Relaxed point defects in V8C7 (P4332)

Each is one defect in a periodic cell, named by the atoms that it adds and removes. Nearby atoms may have rearranged, and its site needn't be the most stable one. Unless it was free, the lattice is the bulk crystal's, which may come from another functional.

O in place of one C atom (C27OV32), relaxed in r2SCAN:
60
Lattice="8.2999 0 0 0 8.2999 0 8.2999 8.2999 8.2999" pbc="T T T"
V 1.093 7.288 0.876
C 1.042 1.042 1.036
C 5.192 1.047 1.032
C 3.114 3.078 1.008
V 5.023 3.063 1.024
C 5.228 5.155 1.039
C 9.334 5.186 1.042
C 3.11 7.274 1.041
V 5.164 7.292 1.013
V 1.201 3.089 1.056
V 3.084 5.216 1.063
V 7.324 5.346 1.057
C 7.301 7.263 1.075
V 7.295 9.178 1.09
V 3.088 9.288 1.2
V 5.215 5.138 2.947
V 3.147 3.144 3.136
C 5.194 3.122 3.118
C 9.31 3.12 3.072
V 9.317 5.038 3.063
C 7.264 5.19 3.113
C 11.417 5.196 3.124
V 3.276 7.21 3.142
C 7.273 9.338 3.105
C 11.382 9.304 3.115
V 5.22 9.365 3.087
V 9.29 9.502 3.091
C 5.192 7.227 3.152
V 7.107 7.236 3.168
V 7.201 11.441 3.274
V 11.359 9.322 5.033
V 11.249 5.202 5.146
V 9.342 11.389 5.098
V 7.434 5.233 5.177
C 9.342 5.212 5.167
C 7.266 7.255 5.183
C 11.419 7.265 5.188
V 13.468 7.432 5.24
V 7.299 9.315 5.162
C 9.349 9.336 5.193
C 13.455 9.34 5.224
V 13.445 11.251 5.21
C 7.232 11.448 5.182
C 11.411 11.412 5.206
V 9.366 7.315 5.341
V 7.194 11.451 7.097
V 7.236 7.243 7.235
V 11.489 11.582 7.228
C 11.452 13.496 7.231
V 11.482 15.405 7.238
C 9.373 7.307 7.258
C 13.489 7.26 7.257
V 9.182 9.323 7.289
V 13.66 9.354 7.316
C 15.569 9.371 7.301
O 9.342 11.4 7.278
C 13.491 11.419 7.259
C 7.272 13.472 7.267
V 9.341 13.58 7.29
V 13.538 13.469 7.428

B in place of one C atom (BC27V32), relaxed in r2SCAN:
60
Lattice="8.2999 0 0 0 8.2999 0 8.2999 8.2999 8.2999" pbc="T T T"
V 1.089 7.289 0.876
C 5.187 1.045 1.03
V 1.202 3.08 0.983
C 3.113 3.074 1
V 5.023 3.06 1.012
C 5.223 5.152 1.037
C 9.327 5.185 1.041
C 3.105 7.269 1.037
V 5.158 7.291 1.007
C 9.337 9.335 1.039
V 3.079 5.216 1.064
V 7.312 5.353 1.061
C 7.297 7.263 1.074
V 7.286 9.173 1.091
V 3.089 9.284 1.202
V 9.313 5.022 3.034
V 5.211 5.133 2.952
V 3.141 3.143 3.142
C 5.195 3.118 3.109
C 9.302 3.112 3.076
C 7.262 5.187 3.111
C 11.412 5.193 3.117
V 3.276 7.208 3.137
C 5.187 7.229 3.146
C 7.27 9.338 3.106
C 11.378 9.301 3.112
V 5.217 9.368 3.084
V 9.286 9.499 3.086
V 7.099 7.238 3.167
V 7.211 11.437 3.277
V 11.362 9.314 5.022
V 11.319 5.211 5.133
V 7.355 5.241 5.164
B 9.337 5.225 5.15
C 7.263 7.258 5.182
C 11.412 7.263 5.188
V 13.463 7.423 5.242
V 7.296 9.311 5.158
C 9.347 9.334 5.19
C 13.452 9.338 5.223
V 13.436 11.253 5.212
C 7.227 11.448 5.187
V 9.369 11.364 5.221
C 11.421 11.411 5.194
V 9.362 7.34 5.353
V 7.237 11.467 7.098
V 7.234 7.233 7.232
V 11.438 11.577 7.208
C 11.448 13.488 7.227
V 11.464 15.398 7.238
C 9.373 7.299 7.263
C 13.479 7.266 7.257
V 9.173 9.392 7.295
V 13.652 9.363 7.315
C 15.562 9.375 7.301
C 9.337 11.404 7.271
C 13.487 11.411 7.264
V 9.306 13.454 7.311
C 15.553 13.481 7.264
V 13.539 13.463 7.422

Se in place of one C atom (C27SeV32, net moment 2.7 μB), relaxed in r2SCAN:
60
Lattice="8.2999 0 0 0 8.2999 0 8.2999 8.2999 8.2999" pbc="T T T"
V 1.082 7.3 0.897
C 5.187 1.041 1.034
V 1.205 3.051 0.975
C 3.117 3.064 0.996
V 5.023 3.053 1.007
C 5.21 5.15 1.027
C 1.018 5.181 1.002
V 7.276 5.351 1.043
C 3.107 7.263 1.043
V 5.155 7.288 1.001
C 9.337 9.327 1.047
V 3.096 5.207 1.053
C 7.283 7.261 1.075
V 7.278 9.169 1.096
V 3.097 9.279 1.205
V 9.286 4.97 2.85
V 5.21 5.12 2.964
V 3.144 3.135 3.129
C 5.198 3.107 3.096
C 9.301 3.077 3.058
C 3.108 5.188 3.1
C 7.252 5.176 3.09
V 3.274 7.208 3.136
C 5.187 7.233 3.142
C 7.268 9.332 3.112
C 11.392 9.299 3.113
V 5.22 9.374 3.086
V 9.293 9.478 3.075
V 7.101 7.239 3.167
V 7.209 11.418 3.268
V 11.398 9.332 5.023
Se 9.337 5.291 5.084
V 6.924 5.223 5.185
V 11.751 5.19 5.152
C 7.266 7.274 5.187
C 11.423 7.285 5.199
V 7.279 9.322 5.167
C 13.464 9.348 5.225
C 9.357 9.373 5.194
V 9.39 11.246 5.22
V 13.443 11.287 5.221
C 7.239 11.443 5.188
C 11.432 11.404 5.193
V 13.465 7.411 5.255
V 9.389 7.524 5.404
V 7.242 11.456 7.107
V 15.531 7.246 7.24
V 11.432 11.568 7.219
C 11.436 13.487 7.232
C 9.374 7.317 7.298
C 13.477 7.279 7.268
V 9.17 9.4 7.324
V 13.652 9.368 7.322
C 15.558 9.379 7.311
C 9.337 11.407 7.268
C 13.487 11.4 7.274
C 15.543 13.481 7.271
V 11.466 15.406 7.257
V 9.285 13.455 7.429
V 13.532 13.454 7.388

N in place of one C atom (C27NV32), relaxed in r2SCAN:
60
Lattice="8.2999 0 0 0 8.2999 0 8.2999 8.2999 8.2999" pbc="T T T"
V 1.093 7.289 0.868
C 1.042 1.04 1.039
C 5.192 1.047 1.032
V 1.207 3.09 0.989
C 3.116 3.078 1.005
V 5.024 3.063 1.016
C 5.228 5.153 1.039
C 9.334 5.19 1.046
C 3.109 7.272 1.039
V 5.164 7.292 1.011
V 3.089 5.217 1.068
V 7.319 5.353 1.061
C 7.302 7.265 1.074
V 7.293 9.175 1.091
V 3.091 9.288 1.203
V 5.216 5.137 2.949
V 3.145 3.143 3.14
C 5.197 3.122 3.116
C 9.305 3.117 3.076
V 9.317 5.023 3.061
C 7.266 5.189 3.113
C 11.416 5.196 3.121
V 3.281 7.212 3.139
C 7.274 9.34 3.106
C 11.381 9.304 3.114
V 5.219 9.368 3.086
V 9.291 9.511 3.09
C 5.192 7.229 3.15
V 7.103 7.24 3.166
V 7.21 11.439 3.28
V 11.364 9.317 5.026
V 11.252 5.21 5.137
V 7.431 5.241 5.168
C 9.342 5.224 5.155
C 7.268 7.258 5.183
C 11.417 7.265 5.189
V 13.467 7.429 5.242
V 7.295 9.311 5.161
C 9.349 9.333 5.189
C 13.455 9.34 5.226
V 13.441 11.251 5.217
V 9.359 11.388 5.198
C 11.42 11.414 5.199
C 7.231 11.45 5.188
V 9.366 7.317 5.356
V 7.246 11.461 7.098
V 7.239 7.239 7.236
V 11.437 11.581 7.217
C 11.452 13.491 7.228
V 11.473 15.399 7.239
C 9.379 7.303 7.262
C 13.486 7.263 7.256
V 9.176 9.39 7.288
V 13.659 9.363 7.316
C 15.567 9.374 7.301
N 9.342 11.405 7.274
C 13.491 11.414 7.265
V 9.324 13.481 7.291
C 15.563 13.48 7.265
V 13.542 13.461 7.428

F in place of one C atom (C27FV32, net moment 2.8 μB), relaxed in r2SCAN:
60
Lattice="8.2999 0 0 0 8.2999 0 8.2999 8.2999 8.2999" pbc="T T T"
V 1.085 7.3 0.886
C 5.187 1.047 1.028
V 1.196 3.072 0.998
C 3.106 3.075 1.002
V 5.012 3.061 1.004
C 5.209 5.154 1.025
C 9.315 5.17 1.05
C 3.103 7.269 1.034
V 5.148 7.289 0.988
C 9.337 9.336 1.039
V 3.097 5.215 1.063
V 7.272 5.352 1.059
C 7.286 7.261 1.071
V 7.283 9.169 1.091
V 3.092 9.284 1.205
V 9.303 5.059 2.935
V 5.209 5.122 2.971
C 5.203 3.113 3.095
C 9.308 3.126 3.096
C 7.273 5.194 3.122
C 11.388 5.2 3.13
V 3.26 7.202 3.143
C 5.187 7.238 3.137
C 7.272 9.341 3.106
C 11.388 9.304 3.114
V 5.227 9.387 3.086
V 9.29 9.489 3.075
V 11.418 3.157 3.154
V 7.115 7.232 3.173
V 7.239 11.45 3.282
V 11.403 9.316 5.023
F 9.337 5.237 5.138
V 11.787 5.191 5.149
V 6.887 5.226 5.184
C 7.287 7.245 5.175
C 11.402 7.253 5.181
V 7.278 9.312 5.16
C 9.36 9.325 5.205
C 13.466 9.35 5.221
V 9.385 11.215 5.211
V 13.44 11.296 5.225
C 11.411 11.415 5.195
C 7.267 11.464 5.189
V 9.371 7.44 5.316
V 13.466 7.403 5.253
V 7.272 11.471 7.098
V 7.257 7.221 7.218
C 9.367 7.279 7.249
V 11.403 11.577 7.204
C 11.408 13.485 7.211
V 11.436 15.392 7.224
C 13.472 7.28 7.262
V 9.179 9.376 7.303
V 13.663 9.371 7.314
C 15.569 9.373 7.3
C 9.337 11.419 7.255
C 13.487 11.4 7.275
C 7.263 13.48 7.26
V 13.534 13.45 7.379
V 9.289 13.464 7.46

As in place of one C atom (AsC27V32), relaxed in r2SCAN:
60
Lattice="8.2999 0 0 0 8.2999 0 8.2999 8.2999 8.2999" pbc="T T T"
V 1.093 7.277 0.905
C 5.187 1.044 1.031
C 3.14 3.087 1.027
V 5.037 3.064 1.029
C 5.23 5.165 1.044
C 3.109 7.274 1.049
V 5.159 7.293 1.018
V 3.093 5.232 1.076
C 9.34 5.196 1.06
V 7.32 5.348 1.068
C 7.292 7.257 1.079
V 7.284 9.165 1.097
C 9.337 9.319 1.056
V 1.239 3.084 1.212
V 3.091 9.278 1.21
V 5.216 5.142 2.951
C 5.197 3.118 3.106
C 9.302 3.113 3.101
V 9.317 5.05 3.072
C 7.263 5.192 3.108
C 11.423 5.201 3.126
V 3.273 7.21 3.14
C 5.187 7.227 3.148
C 7.266 9.326 3.101
C 11.382 9.296 3.118
V 5.216 9.357 3.082
V 9.282 9.47 3.098
V 7.102 7.234 3.165
V 3.169 11.448 3.152
V 7.194 11.435 3.248
V 11.354 9.307 5.027
V 9.357 11.386 5.019
C 9.337 5.227 5.148
V 11.254 5.225 5.133
V 7.282 9.298 5.143
C 7.213 11.445 5.147
V 7.42 5.242 5.15
C 7.252 7.249 5.174
C 11.412 7.267 5.183
V 13.459 7.424 5.232
C 9.334 9.315 5.179
C 13.445 9.331 5.21
V 13.433 11.24 5.177
C 11.425 11.422 5.191
V 9.358 7.303 5.325
V 7.084 11.472 7.047
V 11.591 11.628 7.203
C 11.461 13.528 7.23
V 11.481 15.427 7.239
V 15.506 15.523 7.227
C 9.373 7.274 7.262
C 13.477 7.269 7.256
V 9.136 9.162 7.291
V 13.637 9.345 7.311
C 15.535 9.348 7.288
As 9.337 11.378 7.297
C 13.487 11.419 7.256
C 15.55 13.484 7.253
V 9.318 13.656 7.289
V 13.541 13.498 7.435
